Relaxed structures: Mn6N

Biaxial strain was applied to Mn6N in the (0001) plane. Positive strain is tensile. The atoms and the rest of the lattice relaxed, so that the only stress is the imposed one.

Mn6N (P-31m), relaxed in r2SCAN (our DFT code):
{"group": "P-31m", "cell": {"a": 4.417, "c": 4.062}, "sites": [["Mn", "6k", 0, 0.3471, 0.2573], ["N", "1a", 0, 0, 0]]}

Mn6N (P-31m), relaxed in LDA (VASP):
{"group": "P-31m", "cell": {"a": 4.373, "c": 4.019}, "sites": [["Mn", "6k", 0, 0.3486, 0.2578], ["N", "1a", 0, 0, 0]]}

Mn6N (P-31m), relaxed in r2SCAN+rVV10 (our DFT code):
{"group": "P-31m", "cell": {"a": 4.407, "c": 4.053}, "sites": [["Mn", "6k", 0, 0.3473, 0.2574], ["N", "1a", 0, 0, 0]]}

Mn6N (P-31m), relaxed in TM (VASP):
{"group": "P-31m", "cell": {"a": 4.417, "c": 4.069}, "sites": [["Mn", "6k", 0, 0.348, 0.2585], ["N", "1a", 0, 0, 0]]}

Mn6N (P-31m), relaxed in HSE06 (our DFT code):
{"group": "P-31m", "cell": {"a": 4.391, "c": 3.979}, "sites": [["Mn", "6k", 0, 0.3525, 0.2553], ["N", "1a", 0, 0, 0]]}

Mn6N (P-31m), -1.6% biaxial strain in the (0001) plane, relaxed in r2SCAN (our DFT code):
{"group": "P-31m", "cell": {"a": 4.346, "c": 4.12}, "sites": [["Mn", "6k", 0, 0.3462, 0.26], ["N", "1a", 0, 0, 0]]}

Mn6N (P-31m), -1.6% biaxial strain in the (0001) plane, relaxed in PBEsol (our DFT code):
{"group": "P-31m", "cell": {"a": 4.331, "c": 4.106}, "sites": [["Mn", "6k", 0, 0.3458, 0.2595], ["N", "1a", 0, 0, 0]]}

Mn6N (P-31m), -1.6% biaxial strain in the (0001) plane, relaxed in r2SCAN+rVV10 (our DFT code):
{"group": "P-31m", "cell": {"a": 4.336, "c": 4.111}, "sites": [["Mn", "6k", 0, 0.3465, 0.2601], ["N", "1a", 0, 0, 0]]}

Mn6N (P-31m), -1.6% biaxial strain in the (0001) plane, relaxed in TM (VASP):
{"group": "P-31m", "cell": {"a": 4.347, "c": 4.119}, "sites": [["Mn", "6k", 0, 0.3464, 0.259], ["N", "1a", 0, 0, 0]]}

Mn6N (P-31m), -1.6% biaxial strain in the (0001) plane, relaxed in HSE06 (our DFT code):
{"group": "P-31m", "cell": {"a": 4.32, "c": 4.047}, "sites": [["Mn", "6k", 0, 0.3508, 0.2582], ["N", "1a", 0, 0, 0]]}

Mn6N (P-31m), -0.8% biaxial strain in the (0001) plane, relaxed in r2SCAN (our DFT code):
{"group": "P-31m", "cell": {"a": 4.381, "c": 4.091}, "sites": [["Mn", "6k", 0, 0.3466, 0.2586], ["N", "1a", 0, 0, 0]]}

Mn6N (P-31m), -0.8% biaxial strain in the (0001) plane, relaxed in PBEsol (our DFT code):
{"group": "P-31m", "cell": {"a": 4.367, "c": 4.078}, "sites": [["Mn", "6k", 0, 0.3461, 0.2582], ["N", "1a", 0, 0, 0]]}

Mn6N (P-31m), -0.8% biaxial strain in the (0001) plane, relaxed in r2SCAN+rVV10 (our DFT code):
{"group": "P-31m", "cell": {"a": 4.371, "c": 4.081}, "sites": [["Mn", "6k", 0, 0.3469, 0.2587], ["N", "1a", 0, 0, 0]]}

Mn6N (P-31m), -0.8% biaxial strain in the (0001) plane, relaxed in HSE06 (our DFT code):
{"group": "P-31m", "cell": {"a": 4.355, "c": 4.015}, "sites": [["Mn", "6k", 0, 0.3514, 0.2569], ["N", "1a", 0, 0, 0]]}

Mn6N (P-31m), +0.8% biaxial strain in the (0001) plane, relaxed in r2SCAN (our DFT code):
{"group": "P-31m", "cell": {"a": 4.452, "c": 4.035}, "sites": [["Mn", "6k", 0, 0.3476, 0.2559], ["N", "1a", 0, 0, 0]]}

Mn6N (P-31m), +0.8% biaxial strain in the (0001) plane, relaxed in PBEsol (our DFT code):
{"group": "P-31m", "cell": {"a": 4.437, "c": 4.025}, "sites": [["Mn", "6k", 0, 0.3468, 0.2556], ["N", "1a", 0, 0, 0]]}

Mn6N (P-31m), +0.8% biaxial strain in the (0001) plane, relaxed in r2SCAN+rVV10 (our DFT code):
{"group": "P-31m", "cell": {"a": 4.442, "c": 4.025}, "sites": [["Mn", "6k", 0, 0.3478, 0.256], ["N", "1a", 0, 0, 0]]}

Mn6N (P-31m), +0.8% biaxial strain in the (0001) plane, relaxed in HSE06 (our DFT code):
{"group": "P-31m", "cell": {"a": 4.425, "c": 3.946}, "sites": [["Mn", "6k", 0, 0.3539, 0.2537], ["N", "1a", 0, 0, 0]]}

Mn6N (P-31m), +1.6% biaxial strain in the (0001) plane, relaxed in r2SCAN (our DFT code):
{"group": "P-31m", "cell": {"a": 4.487, "c": 4.007}, "sites": [["Mn", "6k", 0, 0.3482, 0.2545], ["N", "1a", 0, 0, 0]]}

Mn6N (P-31m), +1.6% biaxial strain in the (0001) plane, relaxed in PBEsol (our DFT code):
{"group": "P-31m", "cell": {"a": 4.472, "c": 3.998}, "sites": [["Mn", "6k", 0, 0.3472, 0.2544], ["N", "1a", 0, 0, 0]]}

Mn6N (P-31m), +1.6% biaxial strain in the (0001) plane, relaxed in LDA (VASP):
{"group": "P-31m", "cell": {"a": 4.443, "c": 3.959}, "sites": [["Mn", "6k", 0, 0.35, 0.2549], ["N", "1a", 0, 0, 0]]}

Mn6N (P-31m), +1.6% biaxial strain in the (0001) plane, relaxed in r2SCAN+rVV10 (our DFT code):
{"group": "P-31m", "cell": {"a": 4.477, "c": 3.997}, "sites": [["Mn", "6k", 0, 0.3484, 0.2547], ["N", "1a", 0, 0, 0]]}

Mn6N (P-31m), +1.6% biaxial strain in the (0001) plane, relaxed in TM (VASP):
{"group": "P-31m", "cell": {"a": 4.488, "c": 4.024}, "sites": [["Mn", "6k", 0, 0.3482, 0.2561], ["N", "1a", 0, 0, 0]]}

Mn6N (P-31m), +1.6% biaxial strain in the (0001) plane, relaxed in HSE06 (our DFT code):
{"group": "P-31m", "cell": {"a": 4.46, "c": 3.912}, "sites": [["Mn", "6k", 0, 0.3562, 0.2519], ["N", "1a", 0, 0, 0]]}

Mn6N (P-31m), +1.6% biaxial strain in the (0001) plane, other dimensions held, relaxed in r2SCAN (our DFT code):
{"group": "P-31m", "cell": {"a": 4.487, "c": 4.062}, "sites": [["Mn", "6k", 0, 0.3466, 0.2556], ["N", "1a", 0, 0, 0]]}

Mn6N (P-31m), +1.6% biaxial strain in the (0001) plane, other dimensions held, relaxed in PBEsol (our DFT code):
{"group": "P-31m", "cell": {"a": 4.472, "c": 4.051}, "sites": [["Mn", "6k", 0, 0.3459, 0.2553], ["N", "1a", 0, 0, 0]]}

Mn6N (P-31m), +1.6% biaxial strain in the (0001) plane, other dimensions held, relaxed in r2SCAN+rVV10 (our DFT code):
{"group": "P-31m", "cell": {"a": 4.477, "c": 4.053}, "sites": [["Mn", "6k", 0, 0.3469, 0.2557], ["N", "1a", 0, 0, 0]]}

Mn6N (P-31m), +1.6% biaxial strain in the (0001) plane, other dimensions held, relaxed in HSE06 (our DFT code):
{"group": "P-31m", "cell": {"a": 4.46, "c": 3.98}, "sites": [["Mn", "6k", 0, 0.3533, 0.2532], ["N", "1a", 0, 0, 0]]}
